Relaxed surfaces of Re2B (P63/mmc)

Miller indices refer to the conventional cell with roughly a = 2.9 Å, c = 10.2 Å. A slab's termination, or an adsorbate's site, needn't be the most stable one. Unless it was free, the lattice is the bulk crystal's, which may come from another functional.

A (10-10) slab (10 B and 20 Re atoms), relaxed in r2SCAN:
30
Lattice="2.8537 0 0 0 10.1735 0 0 0 25.2294" pbc="T T F"
Re 1.427 6.164 7.396
Re 1.427 9.096 7.396
B 1.427 2.543 7.571
B 0 7.63 8.007
Re 0 1.057 8.086
Re 0 4.03 8.086
B 0 2.543 9.738
Re 0 6.189 9.725
Re 0 9.071 9.725
Re 1.427 1.074 10.539
Re 1.427 4.013 10.539
B 1.427 7.63 10.584
B 1.427 2.543 12.192
Re 1.427 6.167 12.215
Re 1.427 9.093 12.215
Re 0 1.08 13.015
Re 0 4.006 13.015
B 0 7.63 13.038
B 0 2.543 14.646
Re 0 6.161 14.69
Re 0 9.099 14.69
Re 1.427 1.102 15.505
Re 1.427 3.985 15.505
B 1.427 7.63 15.492
Re 1.427 6.144 17.144
Re 1.427 9.116 17.144
B 1.427 2.543 17.223
B 0 7.63 17.659
Re 0 1.077 17.834
Re 0 4.009 17.834

A (0001) slab (4 B and 8 Re atoms), relaxed in r2SCAN:
12
Lattice="2.8537 0 0 -1.4269 2.4714 0 0 0 32.7156" pbc="T T F"
Re 0 1.648 7.349
B 1.427 0.824 8.719
Re 0 1.648 10.193
Re 1.427 0.824 12.339
B 0 1.648 13.811
Re 1.427 0.824 15.284
Re 0 1.648 17.432
B 1.427 0.824 18.904
Re 0 1.648 20.377
Re 1.427 0.824 22.523
B 0 1.648 23.997
Re 1.427 0.824 25.366

A (10-11) slab (10 B and 20 Re atoms), relaxed in r2SCAN:
30
Lattice="2.8537 0 0 1.4269 10.4694 0 0 0 26.1275" pbc="T T F"
B 1.427 2.131 7.541
Re 2.854 0.61 7.806
Re 1.428 5.726 8.238
Re 2.854 3.474 8.401
Re 1.428 8.708 8.843
B 2.855 7.08 9.096
B 2.854 1.66 9.675
Re 1.427 0.058 10.17
Re 2.854 5.247 10.471
Re 1.427 2.917 10.791
Re 2.854 8.068 11.19
B 1.427 6.448 11.648
B 1.427 1.125 12.098
Re 1.427 9.957 12.537
Re 1.427 4.632 12.909
Re 2.854 2.337 13.218
Re 1.427 7.481 13.59
B 2.854 5.844 14.03
B 2.853 0.521 14.479
Re 2.853 9.37 14.938
Re 2.853 4.052 15.336
Re 1.426 1.721 15.656
Re 2.853 6.911 15.958
B 1.426 5.309 16.452
B 2.853 10.358 17.031
Re 1.425 8.731 17.284
Re 1.426 3.495 17.726
Re 2.852 1.243 17.89
Re 1.426 6.359 18.321
B 2.853 4.838 18.586

A (20-21) slab (18 B and 36 Re atoms), relaxed in r2SCAN:
54
Lattice="2.8537 0 0 1.4269 20.4965 0 0 0 25.7646" pbc="T T F"
B 1.427 2.282 7.57
Re 1.428 5.926 7.826
Re 2.854 0.809 8.015
Re 1.427 8.916 8.162
Re 2.854 3.726 8.257
B 2.854 7.365 8.527
B 1.427 12.5 8.763
Re 2.854 10.961 9.092
Re 1.428 16.112 9.065
Re 1.427 19.092 9.34
Re 2.854 13.9 9.482
B 2.854 2.079 9.741
B 2.854 17.521 9.801
Re 2.855 5.722 10.114
Re 1.427 0.555 10.436
Re 2.853 8.604 10.447
Re 1.427 3.459 10.697
B 2.854 12.233 10.937
B 1.427 7.062 11.129
Re 2.854 15.87 11.357
Re 1.427 10.669 11.536
Re 2.854 18.734 11.758
Re 1.426 13.595 11.913
B 1.427 1.842 12.215
B 1.427 17.188 12.408
Re 1.427 5.419 12.594
Re 2.854 0.277 12.85
Re 1.426 8.332 12.915
Re 2.853 3.19 13.17
B 1.427 11.918 13.357
B 2.854 6.767 13.55
Re 1.427 15.51 13.852
Re 2.854 10.372 14.007
Re 1.426 18.436 14.228
Re 2.853 13.236 14.408
B 2.853 1.548 14.636
B 2.854 16.873 14.828
Re 2.854 5.15 15.068
Re 1.427 0.005 15.317
Re 2.853 8.054 15.329
Re 1.426 2.887 15.65
B 1.427 6.53 16.023
B 2.853 11.585 15.964
Re 2.853 15.206 16.282
Re 1.426 10.014 16.425
Re 1.426 12.993 16.7
Re 2.853 18.145 16.673
B 1.426 16.605 17.002
B 1.426 1.244 17.238
Re 1.427 4.884 17.507
Re 1.427 20.19 17.602
Re 1.426 7.801 17.749
Re 2.853 2.683 17.939
B 2.853 6.328 18.194
